Relaxed point defects in C (R-3m)

Each is one defect in a periodic cell, named by the atoms that it adds and removes. Nearby atoms may have rearranged, and its site needn't be the most stable one. Unless it was free, the lattice is the bulk crystal's, which may come from another functional.

Mn in place of one C atom (C59Mn, charge +3, atomic moments summing to 2.2 μB), loosely relaxed in r2SCAN+rVV10:
60
Lattice="-4.5752 -7.9244 0 -9.1504 0 0 -4.5752 -2.6415 -8.1698" pbc="T T T"
C -9.883 -6.505 -7.287
C -8.426 -6.499 -7.258
C -10.573 -5.275 -7.246
C -7.735 -5.285 -7.239
C -9.857 -4.028 -7.241
C -8.455 -4.032 -7.235
C -10.338 -7.591 -6.467
C -7.981 -7.588 -6.443
C -11.748 -5.131 -6.438
C -6.587 -5.146 -6.393
C -10.576 -3.088 -6.438
C -7.76 -3.109 -6.408
C -9.157 -8.273 -5.938
C -11.773 -3.761 -5.923
C -6.611 -3.809 -5.841
C -11.485 -7.439 -5.69
C -6.827 -7.448 -5.66
C -12.192 -6.208 -5.688
C -9.886 -2.172 -5.666
C -6.125 -6.236 -5.647
C -8.462 -2.195 -5.644
C -9.164 -8.834 -4.683
C -12.239 -3.488 -4.683
C -6.143 -3.547 -4.576
C -11.687 -8.174 -4.402
C -6.631 -8.175 -4.365
C -12.914 -6.031 -4.393
C -5.383 -6.036 -4.367
C -10.411 -1.626 -4.374
C -7.926 -1.641 -4.364
C -5.346 -4.56 -3.885
C -12.915 -4.535 -3.868
C -10.402 -8.912 -3.847
C -7.921 -8.925 -3.83
C -11.703 -2.374 -3.823
C -6.636 -2.377 -3.775
C -12.227 -7.057 -3.552
C -6.071 -7.062 -3.502
C -9.167 -1.726 -3.529
C -9.88 -8.371 -2.557
C -8.458 -8.387 -2.54
C -12.266 -4.323 -2.491
C -11.514 -3.107 -2.521
C -6.776 -2.973 -2.412
C -11.781 -6.794 -2.293
C -6.555 -6.8 -2.253
C -9.174 -2.317 -2.295
Mn -5.294 -4.144 -1.94
C -10.595 -7.479 -1.772
C -7.77 -7.482 -1.763
C -11.767 -5.438 -1.765
C -10.345 -2.999 -1.777
C -7.985 -2.981 -1.759
C -6.5 -5.512 -1.6
C -9.889 -6.552 -0.963
C -8.487 -6.551 -0.96
C -10.599 -5.3 -0.96
C -9.88 -4.093 -0.974
C -7.745 -5.318 -0.919
C -8.444 -4.09 -0.946

Mn in place of one C atom (C59Mn, charge +1, atomic moments summing to 2.2 μB), loosely relaxed in r2SCAN+rVV10:
60
Lattice="-4.5752 -7.9244 0 -9.1504 0 0 -4.5752 -2.6415 -8.1698" pbc="T T T"
C -9.882 -6.503 -7.261
C -8.425 -6.499 -7.23
C -10.58 -5.28 -7.24
C -7.73 -5.285 -7.218
C -9.857 -4.025 -7.235
C -8.458 -4.034 -7.218
C -10.339 -7.589 -6.447
C -7.976 -7.589 -6.435
C -11.752 -5.136 -6.444
C -6.573 -5.144 -6.401
C -10.572 -3.089 -6.437
C -7.762 -3.106 -6.397
C -9.159 -8.293 -5.926
C -11.767 -3.763 -5.917
C -6.595 -3.791 -5.843
C -11.489 -7.442 -5.693
C -6.83 -7.446 -5.664
C -12.195 -6.214 -5.692
C -6.124 -6.225 -5.654
C -9.88 -2.169 -5.662
C -8.468 -2.188 -5.642
C -9.164 -8.853 -4.698
C -12.234 -3.489 -4.681
C -6.137 -3.534 -4.59
C -11.687 -8.172 -4.4
C -6.633 -8.175 -4.369
C -12.927 -6.037 -4.398
C -5.379 -6.033 -4.37
C -10.407 -1.625 -4.368
C -7.93 -1.639 -4.359
C -10.401 -8.915 -3.852
C -12.924 -4.532 -3.868
C -5.339 -4.545 -3.887
C -7.925 -8.931 -3.834
C -11.701 -2.376 -3.819
C -6.638 -2.377 -3.774
C -12.234 -7.06 -3.55
C -6.074 -7.062 -3.504
C -9.165 -1.72 -3.515
C -9.877 -8.374 -2.563
C -8.468 -8.388 -2.547
C -12.278 -4.326 -2.482
C -11.514 -3.108 -2.516
C -6.765 -2.968 -2.4
C -11.789 -6.8 -2.303
C -6.559 -6.8 -2.258
C -9.168 -2.306 -2.299
Mn -5.309 -4.133 -1.947
C -10.592 -7.48 -1.785
C -7.774 -7.482 -1.767
C -11.78 -5.436 -1.764
C -10.346 -3.007 -1.791
C -7.972 -2.975 -1.759
C -6.494 -5.514 -1.587
C -9.887 -6.553 -0.976
C -8.489 -6.556 -0.966
C -10.603 -5.301 -0.978
C -9.876 -4.1 -0.998
C -8.438 -4.093 -0.963
C -7.736 -5.318 -0.925

Mn in place of one C atom (C59Mn, charge -1, atomic moments summing to 3.4 μB), loosely relaxed in r2SCAN+rVV10:
60
Lattice="-4.5752 -7.9244 0 -9.1504 0 0 -4.5752 -2.6415 -8.1698" pbc="T T T"
C -9.875 -6.499 -7.245
C -8.422 -6.5 -7.225
C -10.575 -5.282 -7.24
C -7.729 -5.284 -7.207
C -9.856 -4.029 -7.238
C -8.458 -4.037 -7.212
C -10.334 -7.582 -6.44
C -7.973 -7.593 -6.436
C -11.749 -5.134 -6.448
C -6.579 -5.14 -6.381
C -10.58 -3.089 -6.449
C -7.764 -3.11 -6.388
C -9.158 -8.295 -5.929
C -11.772 -3.762 -5.929
C -6.599 -3.785 -5.824
C -11.491 -7.434 -5.691
C -6.831 -7.444 -5.658
C -12.196 -6.211 -5.69
C -9.884 -2.172 -5.668
C -6.127 -6.228 -5.644
C -8.476 -2.187 -5.641
C -9.168 -8.87 -4.707
C -12.249 -3.491 -4.692
C -6.149 -3.532 -4.561
C -11.698 -8.174 -4.408
C -6.632 -8.183 -4.368
C -12.937 -6.034 -4.401
C -5.384 -6.036 -4.361
C -10.415 -1.624 -4.376
C -7.937 -1.637 -4.364
C -10.409 -8.917 -3.862
C -5.348 -4.552 -3.866
C -12.929 -4.532 -3.873
C -7.931 -8.942 -3.837
C -11.703 -2.386 -3.827
C -6.653 -2.362 -3.756
C -12.262 -7.072 -3.549
C -6.036 -7.099 -3.485
C -9.175 -1.683 -3.514
C -9.879 -8.376 -2.576
C -8.475 -8.393 -2.556
C -12.3 -4.32 -2.482
C -11.514 -3.123 -2.528
C -11.784 -6.793 -2.315
C -6.729 -2.876 -2.334
C -9.174 -2.326 -2.322
C -6.545 -6.826 -2.246
Mn -5.259 -4.112 -1.92
C -10.593 -7.479 -1.798
C -7.769 -7.497 -1.772
C -11.775 -5.436 -1.779
C -10.349 -3.008 -1.803
C -7.978 -2.961 -1.763
C -6.471 -5.548 -1.572
C -9.882 -6.552 -0.997
C -8.491 -6.55 -0.995
C -10.604 -5.298 -0.99
C -7.723 -5.32 -0.958
C -9.863 -4.103 -1.009
C -8.431 -4.08 -0.956

Mn in place of one C atom (C59Mn, atomic moments summing to 2.8 μB), loosely relaxed in r2SCAN+rVV10:
60
Lattice="-4.5752 -7.9244 0 -9.1504 0 0 -4.5752 -2.6415 -8.1698" pbc="T T T"
C -9.877 -6.496 -7.254
C -8.422 -6.497 -7.229
C -10.575 -5.277 -7.241
C -7.727 -5.282 -7.219
C -9.854 -4.023 -7.239
C -8.456 -4.032 -7.219
C -10.337 -7.58 -6.441
C -7.974 -7.587 -6.435
C -11.748 -5.129 -6.445
C -6.573 -5.141 -6.399
C -10.572 -3.083 -6.443
C -7.759 -3.104 -6.399
C -9.158 -8.29 -5.925
C -11.766 -3.756 -5.925
C -6.589 -3.784 -5.85
C -11.488 -7.433 -5.69
C -6.831 -7.439 -5.658
C -12.193 -6.205 -5.691
C -9.877 -2.168 -5.663
C -6.124 -6.221 -5.649
C -8.467 -2.184 -5.645
C -9.164 -8.859 -4.7
C -12.236 -3.485 -4.688
C -6.129 -3.526 -4.596
C -11.693 -8.171 -4.404
C -6.631 -8.171 -4.365
C -12.932 -6.028 -4.401
C -5.385 -6.028 -4.364
C -10.405 -1.617 -4.371
C -7.928 -1.635 -4.365
C -10.405 -8.915 -3.856
C -12.924 -4.524 -3.876
C -5.336 -4.535 -3.886
C -7.926 -8.934 -3.833
C -11.694 -2.377 -3.824
C -6.639 -2.376 -3.777
C -12.252 -7.06 -3.552
C -6.059 -7.073 -3.489
C -9.163 -1.693 -3.512
C -9.885 -8.373 -2.569
C -8.477 -8.392 -2.55
C -12.3 -4.305 -2.476
C -11.505 -3.115 -2.526
C -6.759 -2.986 -2.408
C -11.796 -6.789 -2.309
C -9.162 -2.327 -2.314
C -6.564 -6.807 -2.248
Mn -5.286 -4.157 -1.927
C -10.603 -7.478 -1.793
C -7.781 -7.491 -1.767
C -11.791 -5.431 -1.764
C -10.34 -3.008 -1.796
C -7.97 -2.998 -1.774
C -6.476 -5.553 -1.527
C -9.898 -6.556 -0.981
C -8.503 -6.564 -0.968
C -10.613 -5.301 -0.981
C -9.872 -4.107 -0.998
C -8.439 -4.11 -0.952
C -7.743 -5.335 -0.921

Mn in place of one C atom (C59Mn, charge -3), loosely relaxed in r2SCAN+rVV10:
60
Lattice="-4.5752 -7.9244 0 -9.1504 0 0 -4.5752 -2.6415 -8.1698" pbc="T T T"
C -9.903 -6.5 -7.27
C -8.471 -6.506 -7.258
C -10.586 -5.273 -7.315
C -7.778 -5.281 -7.294
C -9.868 -4.018 -7.299
C -8.482 -4.03 -7.281
C -10.36 -7.604 -6.455
C -11.745 -5.091 -6.497
C -6.599 -5.132 -6.516
C -10.588 -3.071 -6.494
C -7.749 -3.094 -6.471
C -8.022 -7.582 -6.432
C -11.73 -3.752 -5.956
C -6.579 -3.77 -5.982
C -9.188 -8.278 -5.895
C -6.115 -6.232 -5.796
C -11.512 -7.481 -5.717
C -6.857 -7.436 -5.696
C -12.132 -6.185 -5.688
C -9.868 -2.176 -5.674
C -8.473 -2.18 -5.667
C -9.182 -8.869 -4.669
C -12.184 -3.478 -4.665
C -6.118 -3.499 -4.687
C -11.69 -8.174 -4.376
C -6.658 -8.18 -4.378
Mn -14.082 -6.12 -4.412
C -10.409 -1.623 -4.372
C -7.934 -1.628 -4.367
C -12.211 -5.887 -4.295
C -5.686 -4.564 -3.868
C -10.415 -8.915 -3.805
C -7.943 -8.921 -3.811
C -12.442 -4.594 -3.838
C -11.686 -2.368 -3.797
C -6.669 -2.391 -3.819
C -6.041 -7.154 -3.45
C -12.18 -7.039 -3.489
C -9.171 -1.671 -3.506
C -9.885 -8.359 -2.503
C -8.484 -8.366 -2.505
C -6.178 -4.354 -2.539
C -12.114 -4.334 -2.468
C -11.482 -3.073 -2.461
C -6.864 -3.11 -2.518
C -9.167 -2.235 -2.27
C -6.569 -6.823 -2.219
C -11.779 -6.794 -2.146
C -6.592 -5.447 -1.751
C -10.595 -7.452 -1.682
C -7.767 -7.46 -1.712
C -11.734 -5.429 -1.676
C -10.334 -2.917 -1.704
C -7.987 -2.942 -1.745
C -9.861 -6.506 -0.881
C -8.47 -6.512 -0.909
C -10.564 -5.256 -0.87
C -7.751 -5.264 -0.935
C -9.873 -4.031 -0.921
C -8.44 -4.042 -0.947

Mn in place of one C atom (C59Mn, charge -2, atomic moments summing to 1.2 μB), loosely relaxed in r2SCAN+rVV10:
60
Lattice="-4.5752 -7.9244 0 -9.1504 0 0 -4.5752 -2.6415 -8.1698" pbc="T T T"
C -9.906 -6.486 -7.258
C -10.588 -5.263 -7.287
C -7.782 -5.265 -7.272
C -9.873 -4.002 -7.287
C -8.487 -4.014 -7.273
C -8.473 -6.487 -7.238
C -11.757 -5.084 -6.493
C -6.6 -5.118 -6.5
C -10.588 -3.063 -6.478
C -7.759 -3.085 -6.453
C -10.367 -7.604 -6.448
C -8.022 -7.572 -6.415
C -6.573 -3.756 -5.97
C -11.752 -3.744 -5.951
C -9.189 -8.279 -5.884
C -6.121 -6.225 -5.794
C -11.497 -7.463 -5.694
C -6.861 -7.422 -5.674
C -12.143 -6.182 -5.683
C -9.878 -2.172 -5.663
C -8.476 -2.184 -5.651
C -9.188 -8.866 -4.659
C -12.183 -3.481 -4.662
C -6.14 -3.493 -4.672
C -11.69 -8.17 -4.368
C -6.66 -8.185 -4.361
Mn -14.089 -6.127 -4.38
C -10.418 -1.618 -4.364
C -7.944 -1.624 -4.358
C -12.21 -5.888 -4.288
C -10.421 -8.917 -3.796
C -7.951 -8.927 -3.799
C -12.471 -4.6 -3.828
C -5.693 -4.541 -3.848
C -11.693 -2.368 -3.786
C -6.682 -2.383 -3.805
C -12.189 -7.042 -3.481
C -9.181 -1.661 -3.491
C -6.047 -7.18 -3.416
C -9.89 -8.362 -2.492
C -8.489 -8.373 -2.491
C -6.188 -4.352 -2.525
C -12.122 -4.339 -2.462
C -11.491 -3.079 -2.454
C -6.872 -3.105 -2.501
C -9.177 -2.239 -2.262
C -6.582 -6.827 -2.2
C -11.785 -6.796 -2.136
C -10.601 -7.453 -1.675
C -7.78 -7.46 -1.695
C -11.742 -5.435 -1.668
C -6.598 -5.448 -1.736
C -10.342 -2.923 -1.695
C -7.997 -2.942 -1.734
C -9.871 -6.507 -0.867
C -8.48 -6.514 -0.893
C -10.575 -5.258 -0.857
C -7.757 -5.264 -0.922
C -9.883 -4.034 -0.912
C -8.446 -4.043 -0.934

Mn in place of one C atom (C59Mn, charge +2, atomic moments summing to 1.4 μB), loosely relaxed in r2SCAN+rVV10:
60
Lattice="-4.5752 -7.9244 0 -9.1504 0 0 -4.5752 -2.6415 -8.1698" pbc="T T T"
C -9.875 -6.49 -7.285
C -8.437 -6.484 -7.255
C -10.56 -5.261 -7.338
C -7.756 -5.262 -7.289
C -9.851 -3.999 -7.32
C -8.464 -4.004 -7.296
C -10.334 -7.61 -6.483
C -11.712 -5.096 -6.52
C -6.589 -5.114 -6.487
C -10.566 -3.06 -6.493
C -7.762 -3.079 -6.455
C -7.995 -7.575 -6.419
C -11.736 -3.744 -5.98
C -9.164 -8.294 -5.915
C -6.591 -3.769 -5.938
C -6.157 -6.216 -5.755
C -11.473 -7.488 -5.738
C -6.852 -7.438 -5.661
C -12.061 -6.186 -5.725
C -9.879 -2.164 -5.672
C -8.473 -2.188 -5.645
C -9.179 -8.852 -4.673
C -12.146 -3.496 -4.686
C -6.184 -3.508 -4.634
C -11.673 -8.183 -4.402
C -6.659 -8.199 -4.357
C -10.42 -1.63 -4.367
Mn -14.121 -6.1 -4.342
C -12.258 -5.903 -4.345
C -7.948 -1.638 -4.346
C -12.466 -4.605 -3.86
C -10.417 -8.935 -3.817
C -7.948 -8.936 -3.81
C -5.749 -4.553 -3.799
C -11.691 -2.38 -3.8
C -6.691 -2.384 -3.777
C -12.115 -7.05 -3.527
C -9.187 -1.708 -3.493
C -6.096 -7.19 -3.4
C -9.892 -8.381 -2.514
C -8.484 -8.396 -2.504
C -12.119 -4.359 -2.495
C -6.225 -4.367 -2.483
C -11.51 -3.083 -2.467
C -6.888 -3.096 -2.463
C -11.74 -6.796 -2.209
C -6.611 -6.83 -2.187
C -9.195 -2.259 -2.246
C -10.594 -7.497 -1.678
C -7.811 -7.48 -1.697
C -6.622 -5.464 -1.693
C -11.75 -5.446 -1.691
C -10.365 -2.957 -1.714
C -8.02 -2.96 -1.711
C -8.509 -6.544 -0.868
C -10.604 -5.29 -0.858
C -7.783 -5.293 -0.885
C -9.911 -4.067 -0.898
C -8.474 -4.071 -0.91
C -9.895 -6.551 -0.847
